Relaxed surfaces of KBa24Sb6I29 (C2/m)

Miller indices refer to the conventional cell with roughly a = 21.6 Å, b = 15.2 Å, c = 19.3 Å, beta = 109.9°. A slab's termination, or an adsorbate's site, needn't be the most stable one. Unless it was free, the lattice is the bulk crystal's, which may come from another functional.

A (201) slab (48 Ba, 58 I, 2 K and 12 Sb atoms), relaxed in r2SCAN with the first 81 atoms held:
120
Lattice="15.5466 0 0 -7.7733 25.3268 0 0 0 36.1275" pbc="T T F"
Ba 2.56 7.277 12.84
Ba 12.987 7.277 12.84
Ba 7.773 7.374 12.963
Ba -2.552 24.486 13.072
Ba 2.552 24.486 13.072
Ba 7.773 24.591 13.135
I 0 9.531 13.858
I 5.112 9.549 13.871
I 10.434 9.549 13.871
I 2.669 1.51 14.068
I 7.773 1.51 14.068
I 12.878 1.51 14.068
I -2.661 18.797 14.266
I 2.661 18.797 14.266
I 7.773 18.815 14.279
Ba 0 3.756 15.002
Ba 5.222 3.861 15.065
Ba 10.325 3.861 15.065
Ba 0 20.972 15.174
Ba -5.213 21.069 15.297
Ba 5.213 21.069 15.297
I 5.093 14.31 15.903
I 10.454 14.31 15.903
I 0 14.37 15.891
Sb 2.522 5.875 16.014
Sb 13.024 5.875 16.014
Sb 7.773 6.077 16.14
I -2.551 23.066 16.241
I 2.551 23.066 16.241
I 7.773 23.154 16.298
Ba 7.773 16.263 16.852
Ba -2.57 16.426 16.941
Ba 2.57 16.426 16.941
Ba 4.926 7.993 17.046
Ba 10.62 7.993 17.046
Ba 0 8.047 17.074
I -5.242 18.579 17.894
I 5.242 18.579 17.894
I 0 18.671 17.919
I -2.473 10.455 18.064
I 2.473 10.455 18.064
K 7.773 10.455 18.064
I 0 2.239 18.208
I 5.242 2.331 18.233
I 10.304 2.331 18.233
Ba 0 12.863 19.054
Ba 4.926 12.917 19.082
Ba 10.62 12.917 19.082
Ba 2.57 4.485 19.186
Ba 12.976 4.485 19.186
Ba 7.773 4.647 19.275
I 0 23.084 19.829
I -5.222 23.171 19.886
I 5.222 23.171 19.886
Sb 7.773 14.833 19.987
Sb -2.522 15.036 20.114
Sb 2.522 15.036 20.114
I 0 6.54 20.237
I 5.093 6.6 20.225
I 10.454 6.6 20.225
Ba -2.56 25.168 20.831
Ba 2.56 25.168 20.831
Ba 7.773 25.265 20.954
Ba -5.222 17.05 21.063
Ba 5.222 17.05 21.063
Ba 0 17.155 21.125
I 7.773 2.095 21.849
I 2.661 2.114 21.862
I 12.885 2.114 21.862
I -2.669 19.401 22.059
I 2.669 19.401 22.059
I 7.773 19.401 22.059
I 0 11.379 22.27
I 5.112 11.361 22.257
I 10.434 11.361 22.257
Ba 0 21.647 22.993
Ba -5.222 21.752 23.056
Ba 5.222 21.752 23.056
Ba 7.773 13.536 23.165
Ba -2.56 13.634 23.287
Ba 2.56 13.634 23.287
I -2.612 21.922 7.842
I 2.573 21.804 7.883
I 7.804 21.839 7.916
Ba 5.191 23.779 9.111
Ba -5.187 23.89 9.115
Ba -0.011 23.866 9.059
I 10.39 0.643 9.856
I -0.043 0.676 9.9
I 5.193 0.702 9.878
I -5.166 18.012 10.284
Ba -2.69 20.252 10.942
Ba 2.487 20.321 11.036
Ba 7.971 20.291 11.078
I 0 5.245 11.752
I 5.223 5.327 11.832
I 10.324 5.325 11.833
Sb -0.019 22.347 12.052
Sb 5.183 22.276 12.108
Sb -5.171 22.432 12.151
K -0.162 16.499 12.587
Sb -2.575 23.785 23.977
Sb 2.56 23.913 24.015
Sb 7.794 23.993 24.101
I 5.223 15.588 24.297
I 10.324 15.587 24.298
I 0 15.67 24.376
Ba 12.906 0.517 24.982
Ba 2.827 0.639 25.084
Ba 7.596 0.6 25.052
I 5.232 2.834 26.023
I 0.029 20.218 26.237
I -5.249 20.277 26.282
I 5.22 20.322 26.304
Ba -2.583 22.348 27.023
Ba 2.573 22.423 27.022
Ba 7.784 22.502 27.102
I -5.117 24.422 28.25
I -0.014 24.382 28.223
I 5.131 24.55 28.199
